Relaxed surfaces of AgAl2CuSe4 (I-4)

Miller indices refer to the conventional cell with roughly a = 5.8 Å, c = 10.9 Å. A slab's termination, or an adsorbate's site, needn't be the most stable one. Unless it was free, the lattice is the bulk crystal's, which may come from another functional.

A (101) slab (3 Ag, 6 Al, 3 Cu and 12 Se atoms), relaxed in r2SCAN with the first 10 atoms held:
24
Lattice="5.776 0 0 -2.888 6.2403 0 0 0 28.9835" pbc="T T F"
Cu 2.888 2.452 11.543
Se 1.527 0.573 12.32
Al 0 4.904 12.823
Se -1.329 2.98 13.353
Al 0 1.115 14.103
Se 1.361 5.583 14.677
Ag 2.888 3.567 15.383
Se 1.329 1.566 16.062
Cu 0 6.019 16.663
Se -1.361 4.14 17.44
Se 1.429 3.094 7.202
Se -1.257 5.548 8.007
Al 2.498 1.44 8.365
Al 0.045 3.79 8.963
Se 4.357 1.948 9.691
Ag -2.674 6.121 10.111
Se 1.358 4.273 10.944
Al -0.001 2.237 17.938
Se 4.469 0.292 18.48
Al 2.964 4.698 19.317
Se 1.483 2.799 19.745
Ag 2.606 0.392 20.251
Cu -0.218 3.953 20.724
Se -1.972 5.138 21.476

A (110) slab (6 Ag, 12 Al, 6 Cu and 24 Se atoms), relaxed in r2SCAN:
48
Lattice="8.1685 0 0 0 11.0636 0 0 0 26.6528" pbc="T T F"
Se 3.465 9.859 6.831
Se 0.002 4.328 7.266
Cu 2.536 8.238 8.044
Se 6.326 7.462 8.781
Se 2.315 1.785 8.977
Al 0.052 2.787 8.956
Al 3.118 10.555 8.952
Al 7.917 5.807 9.055
Se 6.3 1.411 9.389
Se 1.988 6.662 9.583
Ag 0.48 0.1 9.744
Ag 4.671 5.858 9.761
Cu 5.993 8.047 11.045
Se 3.99 9.616 11.02
Cu 1.875 2.718 11.138
Se 8.049 4.215 11.115
Al 6.155 2.698 11.375
Se 4.085 3.968 11.403
Al 2.072 8.221 11.391
Se 8.14 9.414 11.491
Ag 4.054 0.078 13.128
Se 1.825 1.434 13.212
Se 5.968 6.952 13.223
Al 4.103 5.427 13.314
Al 8.15 10.958 13.339
Se 6.285 1.42 13.43
Se 2.26 6.965 13.441
Ag 0.03 5.61 13.525
Se 4.113 3.883 15.162
Se 8.167 9.5 15.25
Al 2.012 2.69 15.262
Al 6.098 8.23 15.278
Cu 2.21 8.249 15.515
Se 4.204 9.747 15.537
Cu 6.26 2.515 15.608
Se 0.095 4.084 15.632
Ag 7.582 0.326 16.892
Ag 3.604 5.632 16.909
Se 2.096 1.131 17.07
Se 5.953 6.943 17.264
Al 4.336 0.276 17.598
Al 0.966 5.023 17.701
Se 1.77 7.317 17.676
Al 4.032 8.318 17.697
Se 5.927 1.931 17.872
Cu 1.549 2.706 18.609
Se 4.082 9.86 19.386
Se 0.619 4.327 19.822

A (101) slab (3 Ag, 6 Al, 3 Cu and 12 Se atoms), relaxed in r2SCAN with the first 10 atoms held:
24
Lattice="5.776 0 0 -2.888 6.2403 0 0 0 29.0547" pbc="T T F"
Se 1.361 5.583 11.614
Ag 2.888 3.567 12.32
Se 1.329 1.566 12.999
Cu 0 6.019 13.6
Se -1.361 4.14 14.378
Al 0 2.231 14.88
Se 4.447 0.307 15.411
Al 2.888 4.682 16.16
Se 1.361 2.91 16.735
Ag 2.888 0.894 17.44
Se 1 4.104 7.626
Ag 2.834 5.654 8.05
Cu 2.552 2.948 8.967
Se 1.649 0.663 9.308
Al 0.108 4.886 9.665
Se -1.284 3.009 10.318
Al 0.006 1.094 11.043
Se -1.567 5.112 18.106
Cu 0.11 3.421 18.777
Se 4.521 1.494 19.426
Al 2.9 5.723 20.038
Al 2.473 1.85 20.524
Se 1.443 3.95 20.722
Se 1.512 0.139 21.724

A (102) slab (6 Ag, 12 Al, 6 Cu and 24 Se atoms), relaxed in r2SCAN with the first 16 atoms held:
48
Lattice="5.776 0 0 0 15.9954 0 0 0 24.636" pbc="T T F"
Se 1.559 3.574 11.195
Al 2.888 1.568 11.308
Al 2.888 5.567 11.308
Cu 2.888 9.565 11.308
Se 1.329 11.451 11.311
Ag 2.888 13.564 11.308
Se 1.361 15.7 11.285
Se 1.527 7.537 11.443
Se 4.447 9.486 13.193
Se 4.217 1.368 13.308
Ag 0 3.481 13.306
Se 4.249 5.616 13.282
Al 0 7.48 13.306
Al 0 11.479 13.306
Cu 0 15.477 13.306
Se 4.415 13.449 13.441
Se 1.122 3.967 6.941
Se 1.713 7.759 6.934
Se 1.248 15.561 7.194
Se 1.392 11.61 7.419
Ag 2.324 1.827 7.828
Al 2.316 5.652 7.887
Cu 2.402 13.722 8.033
Al 2.491 9.661 8.061
Cu 0.309 3.505 9.115
Ag 0.215 7.527 9.104
Se 4.448 13.686 9.216
Al 0.092 15.684 9.193
Se 4.204 5.527 9.313
Al 5.75 11.728 9.344
Se 4.428 1.655 9.427
Se 4.39 9.68 9.397
Se 1.413 11.42 15.243
Se 1.563 15.359 15.193
Al 2.875 1.323 15.301
Se 1.382 7.393 15.264
Se 1.636 3.453 15.373
Cu 2.985 5.502 15.378
Al 2.946 13.326 15.41
Ag 3.326 9.479 15.622
Al 5.326 3.505 16.425
Cu 5.296 11.31 16.748
Al 5.349 7.512 16.778
Ag 5.318 15.141 16.784
Se 4.274 1.585 17.216
Se 4.356 5.433 17.378
Se 3.969 13.127 17.482
Se 4.584 9.328 17.892

A (211) slab (5 Ag, 10 Al, 5 Cu and 20 Se atoms), relaxed in r2SCAN with the first 16 atoms held:
40
Lattice="6.8762 0 0 -0.4016 10.6698 0 0 0 27.802" pbc="T T F"
Cu 5.462 5.289 11.602
Se 3.186 6.053 12.07
Ag 4.45 1.472 12.231
Se 1.98 2.301 12.551
Al 3.036 8.325 12.86
Se 0.786 9.163 13.056
Al 2.024 4.508 13.489
Se 6.596 5.112 13.763
Cu 1.012 0.69 14.118
Se 5.612 1.454 14.586
Ag 6.475 7.543 14.746
Se 4.004 8.372 15.066
Al 5.462 3.726 15.375
Se 3.212 4.564 15.571
Al 4.049 10.579 16.004
Se 2.146 0.513 16.278
Se 4.092 0.75 7.154
Ag 6.294 0.129 8.025
Se 2.031 3.547 8.744
Al 4.033 2.338 8.853
Cu 3.274 10.446 9.273
Se 0.828 10.544 9.667
Se 6.165 6.867 9.823
Ag 1.496 5.729 10.156
Al 0.946 2.192 10.367
Se 5.587 3.113 10.459
Al 6.506 8.841 10.972
Se 4.239 9.686 11.291
Cu 3.199 6.735 16.728
Se 0.835 7.371 17.117
Al 0.242 9.612 17.176
Se 6.62 3.712 17.445
Ag 2.372 2.931 17.574
Se 5.15 10.472 18.123
Cu 5.134 2.22 18.502
Al 6.468 5.823 18.622
Se 4.248 6.647 18.895
Al 2.857 4.865 19.642
Se 3.375 2.628 19.944
Se 0.866 5.655 20.564
